Relaxed structures: Pmmn Cu3Ge(100) on Fm-3m Pb(110)

3 cells of Cu3Ge(100) on 4 of Pb(110), with [010] along [001]; the film is strained by +3.5% and −4.9% in the plane and +0.8% along its normal. The learned potential PET-MAD placed the film on the substrate, for up to three pairs of terminations. DFT then relaxed up to 6 Å on each side of the interface, with the rest of the substrate held and the rest of the film rigid, and the same atoms of each slab alone.

The interface (54 Cu, 18 Ge and 28 Pb atoms), relaxed in r2SCAN+rVV10:
100
Lattice="0 4.9626 0 -14.0363 0 0 0 0 38.4" pbc="T T F"
Pb -10.531 4.96 7.608
Pb -7.022 4.96 7.608
Pb -3.513 4.96 7.608
Pb -0.004 4.96 7.608
Pb -12.29 2.477 9.09
Pb -8.781 2.477 9.09
Pb -5.272 2.477 9.09
Pb -1.763 2.477 9.09
Pb -14.032 0.001 10.921
Pb -10.523 0.001 10.921
Pb -7.014 0.001 10.921
Pb -3.505 0.001 10.921
Pb -12.282 2.481 12.655
Pb -8.773 2.481 12.655
Pb -5.264 2.481 12.655
Pb -1.754 2.481 12.655
Pb -7.033 4.962 14.338
Pb -3.471 4.961 14.319
Pb -10.428 4.961 14.385
Pb -0.052 4.961 14.396
Pb -12.255 2.476 16.198
Pb -5.247 2.474 16.273
Pb -1.738 2.473 16.316
Pb -8.776 2.472 16.4
Pb -13.984 4.953 17.82
Pb -6.833 4.956 17.831
Pb -3.577 4.959 17.8
Pb -10.583 4.952 17.854
Cu -5.219 3.697 20.149
Cu -5.217 1.211 20.152
Cu -0.55 1.221 20.247
Ge -12.266 2.453 20.209
Ge -7.613 2.454 20.183
Ge -2.927 2.453 20.196
Cu -0.551 3.685 20.239
Cu -12.275 4.934 20.197
Cu -9.896 1.22 20.259
Cu -9.9 3.689 20.253
Cu -7.607 4.933 20.358
Cu -2.864 4.932 20.357
Cu -13.079 1.222 22.341
Cu -3.751 1.23 22.348
Cu -6.076 2.452 22.274
Cu -1.399 2.453 22.331
Cu -13.082 3.683 22.34
Cu -3.754 3.674 22.349
Ge -10.737 4.934 22.331
Ge -6.01 4.934 22.319
Ge -1.335 4.934 22.347
Cu -8.419 1.227 22.369
Cu -10.755 2.453 22.353
Cu -8.422 3.677 22.368
Cu -9.903 1.206 24.43
Cu -5.236 1.21 24.414
Cu -0.548 1.208 24.424
Ge -12.275 2.452 24.439
Ge -7.585 2.453 24.438
Ge -2.92 2.452 24.442
Cu -9.902 3.699 24.431
Cu -5.237 3.693 24.415
Cu -0.548 3.696 24.425
Cu -12.269 4.933 24.436
Cu -7.582 4.934 24.433
Cu -2.915 4.933 24.422
Cu -13.095 1.217 26.522
Cu -8.417 1.217 26.522
Cu -3.738 1.217 26.522
Cu -10.743 2.451 26.526
Cu -6.064 2.451 26.526
Cu -1.385 2.451 26.526
Cu -13.095 3.688 26.523
Cu -8.416 3.688 26.523
Cu -3.738 3.688 26.523
Ge -10.715 4.933 26.5
Ge -6.036 4.933 26.5
Ge -1.357 4.933 26.5
Cu -9.926 1.196 28.594
Cu -5.247 1.196 28.594
Cu -0.568 1.196 28.594
Ge -12.284 2.453 28.614
Ge -7.606 2.453 28.614
Ge -2.927 2.453 28.614
Cu -9.924 3.71 28.596
Cu -5.245 3.71 28.596
Cu -0.566 3.71 28.596
Cu -12.212 4.934 28.571
Cu -7.533 4.934 28.571
Cu -2.854 4.934 28.571
Cu -13.114 1.205 30.631
Cu -8.435 1.205 30.631
Cu -3.756 1.205 30.631
Cu -13.111 3.702 30.634
Cu -8.432 3.702 30.634
Cu -3.753 3.702 30.634
Cu -10.757 2.453 30.696
Cu -6.079 2.453 30.696
Cu -1.4 2.453 30.696
Ge -10.749 4.934 30.813
Ge -6.07 4.934 30.813
Ge -1.392 4.934 30.813

The strained slab of Pmmn Cu3Ge(100) alone (54 Cu and 18 Ge atoms), relaxed in r2SCAN+rVV10:
72
Lattice="0 4.9626 0 -14.0363 0 0 0 0 24" pbc="T T F"
Ge -12.283 2.451 6.647
Ge -7.604 2.451 6.646
Ge -2.926 2.451 6.647
Cu -9.913 1.217 6.818
Cu -5.236 1.216 6.817
Cu -0.555 1.216 6.818
Cu -9.914 3.686 6.818
Cu -5.235 3.685 6.818
Cu -0.557 3.684 6.817
Cu -12.285 4.932 6.76
Cu -7.607 4.932 6.76
Cu -2.929 4.932 6.76
Ge -10.748 4.932 8.847
Ge -6.069 4.932 8.847
Ge -1.391 4.932 8.847
Cu -13.099 1.231 8.868
Cu -8.42 1.23 8.868
Cu -3.741 1.231 8.868
Cu -10.797 2.451 8.889
Cu -6.118 2.451 8.889
Cu -1.44 2.45 8.889
Cu -13.099 3.671 8.867
Cu -8.42 3.67 8.868
Cu -3.741 3.671 8.868
Cu -9.909 1.204 10.944
Cu -5.23 1.204 10.944
Cu -0.551 1.204 10.944
Cu -9.909 3.697 10.944
Cu -5.231 3.697 10.944
Cu -0.551 3.697 10.944
Cu -12.27 4.932 10.945
Cu -7.591 4.931 10.945
Cu -2.912 4.932 10.945
Ge -12.28 2.45 10.988
Ge -7.601 2.45 10.988
Ge -2.922 2.45 10.988
Cu -13.098 1.216 13.045
Cu -8.419 1.216 13.045
Cu -3.74 1.216 13.045
Cu -10.745 2.45 13.049
Cu -6.066 2.45 13.049
Cu -1.387 2.45 13.049
Cu -13.097 3.686 13.046
Cu -8.418 3.686 13.046
Cu -3.74 3.686 13.046
Ge -10.717 4.931 13.023
Ge -6.038 4.931 13.023
Ge -1.359 4.931 13.023
Cu -9.928 1.194 15.117
Cu -5.249 1.194 15.117
Cu -0.57 1.194 15.117
Ge -12.286 2.451 15.137
Ge -7.607 2.451 15.137
Ge -2.929 2.451 15.137
Cu -9.926 3.708 15.119
Cu -5.247 3.708 15.119
Cu -0.568 3.708 15.119
Cu -12.214 4.932 15.094
Cu -7.535 4.932 15.094
Cu -2.856 4.932 15.094
Cu -13.116 1.203 17.154
Cu -8.437 1.203 17.154
Cu -3.758 1.203 17.154
Cu -10.759 2.451 17.219
Cu -6.08 2.451 17.219
Cu -1.402 2.451 17.219
Cu -13.113 3.7 17.158
Cu -8.434 3.7 17.158
Cu -3.755 3.7 17.158
Ge -10.751 4.932 17.337
Ge -6.072 4.932 17.337
Ge -1.394 4.932 17.337
